Relaxed structures: Pna21 MgSiN2(010) on F-43m BeS(110)

2 cells of MgSiN2(010) on 3 of BeS(110), with [001] along [001]; the film is strained by −1.9% and −2.2% in the plane and +2.0% along its normal. The learned potential PET-MAD placed the film on the substrate, for up to three pairs of terminations. DFT then relaxed up to 6 Å on each side of the interface, with the rest of the substrate held and the rest of the film rigid, and the same atoms of each slab alone.

The interface (33 Be, 24 Mg, 48 N, 33 S and 24 Si atoms), relaxed in r2SCAN+rVV10:
162
Lattice="0 4.8647 0 -10.3196 0 0 0 0 51.2" pbc="T T F"
S -8.602 3.59 6.688
S -5.162 3.59 6.688
S -1.722 3.59 6.688
Be -6.882 4.526 7.18
Be -3.442 4.526 7.18
Be -0.002 4.526 7.18
Be -8.598 2.434 8.438
Be -5.158 2.434 8.438
Be -1.718 2.434 8.438
S -10.318 1.22 8.496
S -6.878 1.22 8.496
S -3.438 1.22 8.496
S -8.599 3.641 10.194
S -5.159 3.641 10.194
S -1.72 3.641 10.194
Be -6.879 4.861 10.225
Be -3.439 4.861 10.225
Be 0.001 4.861 10.225
S -6.88 1.216 11.918
S -3.44 1.216 11.918
S 0 1.216 11.918
Be -8.6 2.432 11.918
Be -5.16 2.432 11.918
Be -1.72 2.432 11.918
Be -6.88 0 13.638
Be -3.44 0 13.638
Be 0 0 13.638
S -8.6 3.648 13.638
S -5.16 3.648 13.638
S -1.72 3.648 13.638
S -6.88 1.216 15.358
S -3.44 1.216 15.358
S 0 1.216 15.358
Be -8.6 2.432 15.358
Be -5.16 2.432 15.358
Be -1.72 2.432 15.358
Be -6.88 0 17.078
Be -3.44 0 17.078
Be 0 0 17.078
S -8.6 3.648 17.078
S -5.16 3.648 17.078
S -1.72 3.648 17.078
S -6.88 1.216 18.798
S -3.44 1.216 18.798
S 0 1.216 18.798
Be -8.6 2.432 18.798
Be -5.16 2.432 18.798
Be -1.72 2.432 18.798
S -1.716 3.648 20.495
S -8.603 3.664 20.458
S -5.151 3.669 20.545
Be -0.002 4.857 20.476
Be -6.898 0.017 20.553
Be -3.413 0.013 20.563
Be -5.155 2.214 21.983
Be -8.547 2.429 22.125
S -10.31 1.2 22.196
Be -1.739 2.406 22.184
S -6.896 1.24 22.273
S -3.415 1.215 22.326
Be -10.306 4.489 23.501
S -8.554 3.586 23.8
S -1.691 3.528 23.908
Be -3.134 0.122 24.376
Be -7.242 0.233 24.482
S -5.288 4.561 24.626
N -2.813 0.393 25.966
N -7.896 0.464 26.006
Mg -2.691 2.975 26.183
Mg -7.771 3.08 26.183
Si -4.445 0.716 26.397
Si -9.399 0.889 26.596
N -4.619 2.369 26.58
N -9.73 2.49 26.555
N -10.249 0.029 27.744
Mg -1.9 0.651 27.816
N -5.06 4.838 27.808
Mg -6.941 0.677 27.929
Si -5.213 3.128 27.963
Si -0.081 3.173 27.957
N -6.926 2.765 28.13
N -1.76 2.766 28.102
N -4.323 2.737 29.423
N -9.504 2.774 29.4
Mg -9.623 0.684 29.629
Mg -4.418 0.662 29.621
Si -7.812 3.193 29.57
Si -2.644 3.179 29.566
N -7.682 0.047 29.768
N -2.478 0.033 29.752
N -7.21 2.473 31.021
N -2.034 2.467 31.019
Si -7.074 0.757 31.223
Si -1.912 0.752 31.218
Mg -5.268 3.105 31.219
Mg -0.109 3.114 31.225
N -5.393 0.326 31.427
N -0.233 0.326 31.427
N -7.973 0.325 32.666
N -2.813 0.325 32.666
Si -9.654 0.753 32.864
Si -4.494 0.753 32.864
Mg -7.839 3.107 32.882
Mg -2.679 3.107 32.882
N -9.784 2.465 33.066
N -4.624 2.465 33.066
N -10.257 0.036 34.312
N -5.098 0.036 34.312
Mg -7.035 0.678 34.502
Mg -1.875 0.678 34.502
Si -5.218 3.186 34.515
Si -0.058 3.186 34.515
N -6.895 2.764 34.718
N -1.735 2.764 34.718
N -9.476 2.762 35.949
N -4.316 2.762 35.949
Mg -9.614 0.677 36.164
Mg -4.455 0.677 36.164
Si -7.799 3.186 36.152
Si -2.639 3.186 36.152
N -7.678 0.036 36.354
N -2.518 0.036 36.354
N -7.204 2.466 37.601
N -2.044 2.466 37.601
Si -7.074 0.752 37.802
Si -1.914 0.752 37.802
Mg -5.259 3.107 37.785
Mg -0.099 3.107 37.785
N -5.393 0.326 38
N -0.233 0.326 38
N -7.973 0.325 39.238
N -2.813 0.325 39.238
Si -9.654 0.753 39.436
Si -4.494 0.753 39.436
Mg -7.839 3.107 39.454
Mg -2.679 3.107 39.454
N -9.78 2.466 39.642
N -4.621 2.466 39.642
N -10.246 0.035 40.887
N -5.086 0.035 40.887
Mg -7.023 0.671 41.031
Mg -1.863 0.671 41.031
Si -5.217 3.187 41.093
Si -0.058 3.187 41.093
N -6.901 2.754 41.282
N -1.741 2.754 41.282
N -9.488 2.767 42.533
N -4.328 2.767 42.533
Si -7.811 3.166 42.718
Si -2.651 3.166 42.718
Mg -9.573 0.684 42.765
Mg -4.414 0.684 42.765
N -7.691 0.019 42.884
N -2.531 0.019 42.884
Si -6.814 0.841 44.057
Si -1.654 0.841 44.057
N -7.201 2.459 44.16
N -2.041 2.459 44.16
Mg -5.265 3.149 44.42
Mg -0.105 3.149 44.42
N -5.351 0.324 44.563
N -0.191 0.324 44.563

The strained slab of Pna21 MgSiN2(010) alone (24 Mg, 48 N and 24 Si atoms), relaxed in r2SCAN+rVV10:
96
Lattice="0 4.8647 0 -10.3196 0 0 0 0 32" pbc="T T F"
N -7.921 0.338 6.758
N -2.761 0.338 6.758
Mg -7.835 3.161 6.901
Mg -2.675 3.161 6.901
N -9.771 2.474 7.165
N -4.612 2.474 7.165
Si -9.388 0.856 7.261
Si -4.228 0.856 7.261
N -10.265 0.034 8.439
N -5.106 0.033 8.439
Mg -6.991 0.696 8.556
Mg -1.831 0.696 8.556
Si -5.227 3.179 8.605
Si -0.067 3.179 8.605
N -6.905 2.774 8.792
N -1.745 2.775 8.792
N -9.481 2.765 10.048
N -4.321 2.765 10.048
Si -7.796 3.199 10.233
Si -2.637 3.199 10.233
Mg -9.6 0.682 10.292
Mg -4.44 0.682 10.292
N -7.663 0.05 10.436
N -2.503 0.05 10.436
N -7.199 2.481 11.688
N -2.039 2.481 11.688
Si -7.071 0.765 11.889
Si -1.911 0.765 11.889
Mg -5.26 3.117 11.879
Mg -0.101 3.117 11.879
N -5.389 0.337 12.093
N -0.229 0.337 12.093
N -7.969 0.337 13.331
N -2.809 0.337 13.331
Si -9.65 0.764 13.529
Si -4.49 0.764 13.529
Mg -7.835 3.119 13.547
Mg -2.675 3.119 13.547
N -9.78 2.477 13.732
N -4.62 2.477 13.732
N -10.254 0.047 14.977
N -5.094 0.047 14.977
Mg -7.031 0.689 15.168
Mg -1.871 0.689 15.168
Si -5.214 3.197 15.18
Si -0.054 3.197 15.18
N -6.891 2.775 15.383
N -1.732 2.775 15.383
N -9.472 2.773 16.615
N -4.312 2.773 16.615
Mg -9.611 0.688 16.83
Mg -4.451 0.688 16.83
Si -7.795 3.197 16.818
Si -2.635 3.197 16.818
N -7.674 0.047 17.02
N -2.514 0.047 17.02
N -7.2 2.477 18.267
N -2.04 2.477 18.267
Si -7.07 0.764 18.467
Si -1.91 0.764 18.467
Mg -5.255 3.118 18.451
Mg -0.095 3.118 18.451
N -5.389 0.337 18.665
N -0.229 0.337 18.665
N -7.969 0.337 19.904
N -2.809 0.337 19.904
Si -9.65 0.764 20.102
Si -4.49 0.764 20.102
Mg -7.835 3.119 20.12
Mg -2.675 3.119 20.12
N -9.777 2.477 20.307
N -4.617 2.477 20.307
N -10.242 0.046 21.552
N -5.082 0.046 21.552
Mg -7.019 0.683 21.696
Mg -1.86 0.683 21.696
Si -5.214 3.198 21.758
Si -0.054 3.198 21.758
N -6.897 2.765 21.947
N -1.737 2.765 21.947
N -9.484 2.778 23.199
N -4.324 2.778 23.199
Mg -9.57 0.695 23.431
Mg -4.41 0.695 23.431
Si -7.807 3.177 23.384
Si -2.647 3.177 23.384
N -7.687 0.03 23.549
N -2.527 0.03 23.549
Si -6.81 0.852 24.722
Si -1.65 0.852 24.722
N -7.197 2.47 24.826
N -2.037 2.47 24.826
Mg -5.261 3.16 25.086
Mg -0.102 3.16 25.086
N -5.347 0.335 25.229
N -0.187 0.335 25.229

The interface (33 Be, 24 Mg, 48 N, 33 S and 24 Si atoms), relaxed in r2SCAN+rVV10:
162
Lattice="0 4.8647 0 -10.3196 0 0 0 0 51.2" pbc="T T F"
S -8.602 3.59 6.819
S -5.162 3.59 6.819
S -1.722 3.59 6.819
Be -6.882 4.526 7.311
Be -3.442 4.526 7.311
Be -0.002 4.526 7.311
S -10.318 1.22 8.627
S -6.878 1.22 8.627
S -3.438 1.22 8.627
Be -8.598 2.434 8.569
Be -5.158 2.434 8.569
Be -1.718 2.434 8.569
S -8.599 3.641 10.325
S -5.159 3.641 10.325
S -1.72 3.641 10.325
Be -6.879 4.861 10.356
Be -3.439 4.861 10.356
Be 0.001 4.861 10.356
S -6.88 1.216 12.049
S -3.44 1.216 12.049
S 0 1.216 12.049
Be -8.6 2.432 12.049
Be -5.16 2.432 12.049
Be -1.72 2.432 12.049
Be -6.88 0 13.769
Be -3.44 0 13.769
Be 0 0 13.769
S -8.6 3.648 13.769
S -5.16 3.648 13.769
S -1.72 3.648 13.769
S -6.88 1.216 15.489
S -3.44 1.216 15.489
S 0 1.216 15.489
Be -8.6 2.432 15.489
Be -5.16 2.432 15.489
Be -1.72 2.432 15.489
Be -6.88 0 17.209
Be -3.44 0 17.209
Be 0 0 17.209
S -8.6 3.648 17.209
S -5.16 3.648 17.209
S -1.72 3.648 17.209
S -6.88 1.216 18.929
S -3.44 1.216 18.929
S 0 1.216 18.929
Be -8.6 2.432 18.929
Be -5.16 2.432 18.929
Be -1.72 2.432 18.929
S -8.603 3.642 20.65
S -5.159 3.653 20.607
S -1.711 3.655 20.636
Be -6.887 4.83 20.577
Be -3.41 0.017 20.673
Be -0.015 0.026 20.686
Be -5.12 2.352 22.234
S -6.879 1.139 22.331
Be -8.625 2.376 22.342
S -10.316 1.259 22.42
S -3.435 1.261 22.379
Be -1.735 2.542 22.44
Be -6.891 4.316 23.46
S -5.074 3.516 23.935
S -1.785 3.954 23.965
S -8.584 3.471 24.135
Be -10.064 0.107 24.223
Be -3.644 0.155 24.242
N -4.225 0.704 25.733
N -9.76 0.652 25.767
Mg -6.246 4.756 26.086
Si -4.617 2.273 26.183
Mg -1.368 4.809 26.171
Si -9.803 2.221 26.299
N -6.205 2.721 26.449
N -0.97 2.874 26.57
N -3.635 2.823 27.491
N -8.768 2.695 27.569
Mg -3.814 0.006 27.738
Mg -8.991 4.786 27.654
Si -7.106 2.258 27.804
Si -1.969 2.352 27.817
N -7.012 0.528 27.927
N -1.915 0.639 28.018
N -6.551 2.988 29.263
N -1.45 3.048 29.301
Mg -9.802 2.406 29.402
Mg -4.593 2.414 29.393
Si -6.434 4.71 29.413
Si -1.288 4.762 29.444
N -9.908 0.302 29.582
N -4.749 0.307 29.595
N -7.336 0.304 30.84
N -2.18 0.334 30.878
Si -9.02 4.751 31.041
Mg -7.212 2.38 31.086
Mg -2.061 2.395 31.111
Si -3.858 4.755 31.052
N -9.152 3.039 31.255
N -3.992 3.039 31.255
N -9.625 0.604 32.501
N -4.465 0.604 32.501
Si -9.745 2.318 32.704
Si -4.585 2.318 32.704
Mg -6.402 4.827 32.691
Mg -1.243 4.827 32.691
N -6.263 2.74 32.907
N -1.103 2.74 32.907
N -8.844 2.742 34.139
N -3.684 2.742 34.139
Si -7.166 2.318 34.342
Si -2.006 2.318 34.342
Mg -8.982 4.827 34.354
Mg -3.822 4.827 34.354
N -7.045 0.604 34.543
N -1.885 0.604 34.543
N -6.572 3.038 35.791
N -1.412 3.038 35.791
Mg -9.786 2.398 35.974
Mg -4.627 2.398 35.974
Si -6.442 4.752 35.991
Si -1.282 4.752 35.991
N -9.92 0.314 36.189
N -4.76 0.314 36.189
N -7.341 0.314 37.428
N -2.181 0.314 37.428
Mg -7.206 2.397 37.644
Mg -2.046 2.397 37.644
Si -9.022 4.752 37.626
Si -3.862 4.752 37.626
N -9.152 3.039 37.828
N -3.992 3.039 37.828
N -9.625 0.604 39.074
N -4.465 0.604 39.074
Si -9.745 2.318 39.276
Si -4.585 2.318 39.276
Mg -6.402 4.827 39.264
Mg -1.243 4.827 39.264
N -6.265 2.745 39.483
N -1.105 2.745 39.483
N -8.847 2.737 40.716
N -3.687 2.737 40.716
Si -7.165 2.315 40.918
Si -2.005 2.315 40.918
Mg -8.976 4.825 40.895
Mg -3.816 4.825 40.895
N -7.031 0.597 41.105
N -1.872 0.597 41.105
N -6.565 3.029 42.372
N -1.405 3.029 42.372
Mg -9.795 2.363 42.579
Mg -4.636 2.363 42.579
Si -6.441 4.743 42.561
Si -1.281 4.743 42.561
N -9.925 0.326 42.74
N -4.766 0.326 42.74
Si -8.876 4.542 43.911
Si -3.716 4.542 43.911
N -7.335 0.352 43.968
N -2.175 0.352 43.968
Mg -7.233 2.368 44.258
Mg -2.074 2.368 44.258
N -9.15 3.013 44.412
N -3.991 3.013 44.412

The strained slab of Pna21 MgSiN2(010) alone (24 Mg, 48 N and 24 Si atoms), relaxed in r2SCAN+rVV10:
96
Lattice="0 4.8647 0 -10.3196 0 0 0 0 32" pbc="T T F"
N -9.62 0.583 6.736
N -4.46 0.583 6.736
Mg -6.376 4.798 6.897
Mg -1.217 4.799 6.897
Si -9.891 2.114 7.24
Si -4.731 2.113 7.24
N -6.275 2.787 7.192
N -1.115 2.787 7.192
N -8.844 2.76 8.42
N -3.684 2.76 8.421
Si -7.166 2.313 8.601
Si -2.006 2.313 8.601
Mg -8.97 4.799 8.568
Mg -3.81 4.799 8.568
N -7.04 0.598 8.788
N -1.88 0.599 8.788
N -6.575 3.03 10.06
N -1.415 3.03 10.06
Si -6.438 4.749 10.242
Si -1.278 4.749 10.242
Mg -9.793 2.396 10.264
Mg -4.633 2.396 10.264
N -9.912 0.309 10.439
N -4.752 0.309 10.439
N -7.334 0.317 11.684
N -2.175 0.317 11.684
Mg -7.207 2.398 11.909
Mg -2.047 2.398 11.909
Si -9.017 4.756 11.882
Si -3.857 4.756 11.882
N -9.146 3.041 12.089
N -3.986 3.041 12.089
N -9.619 0.606 13.334
N -4.459 0.606 13.334
Si -9.739 2.321 13.537
Si -4.58 2.321 13.537
Mg -6.397 4.829 13.525
Mg -1.237 4.829 13.525
N -6.257 2.743 13.741
N -1.097 2.743 13.741
N -8.838 2.745 14.972
N -3.678 2.745 14.972
Si -7.16 2.321 15.175
Si -2.001 2.321 15.175
Mg -8.976 4.83 15.187
Mg -3.816 4.83 15.187
N -7.039 0.606 15.377
N -1.88 0.606 15.377
N -6.566 3.041 16.624
N -1.406 3.041 16.624
Mg -9.781 2.4 16.808
Mg -4.621 2.4 16.808
Si -6.436 4.754 16.824
Si -1.276 4.754 16.824
N -9.914 0.317 17.022
N -4.755 0.317 17.022
N -7.335 0.317 18.261
N -2.175 0.317 18.261
Mg -7.2 2.399 18.477
Mg -2.041 2.399 18.477
Si -9.016 4.754 18.459
Si -3.856 4.754 18.459
N -9.146 3.041 18.661
N -3.986 3.041 18.661
N -9.619 0.606 19.907
N -4.459 0.606 19.907
Si -9.739 2.321 20.11
Si -4.58 2.321 20.11
Mg -6.397 4.829 20.098
Mg -1.237 4.829 20.098
N -6.259 2.747 20.317
N -1.099 2.747 20.317
N -8.841 2.74 21.55
N -3.682 2.74 21.55
Mg -8.97 4.827 21.728
Mg -3.81 4.827 21.728
Si -7.159 2.318 21.752
Si -2 2.318 21.752
N -7.026 0.6 21.939
N -1.866 0.6 21.939
N -6.559 3.032 23.206
N -1.399 3.032 23.206
Mg -9.79 2.366 23.412
Mg -4.63 2.366 23.412
Si -6.435 4.745 23.395
Si -1.276 4.745 23.395
N -9.919 0.329 23.573
N -4.76 0.329 23.573
Si -8.87 4.545 24.744
Si -3.711 4.545 24.744
N -7.329 0.355 24.802
N -2.169 0.355 24.802
Mg -7.228 2.37 25.092
Mg -2.068 2.37 25.092
N -9.145 3.015 25.246
N -3.985 3.015 25.246
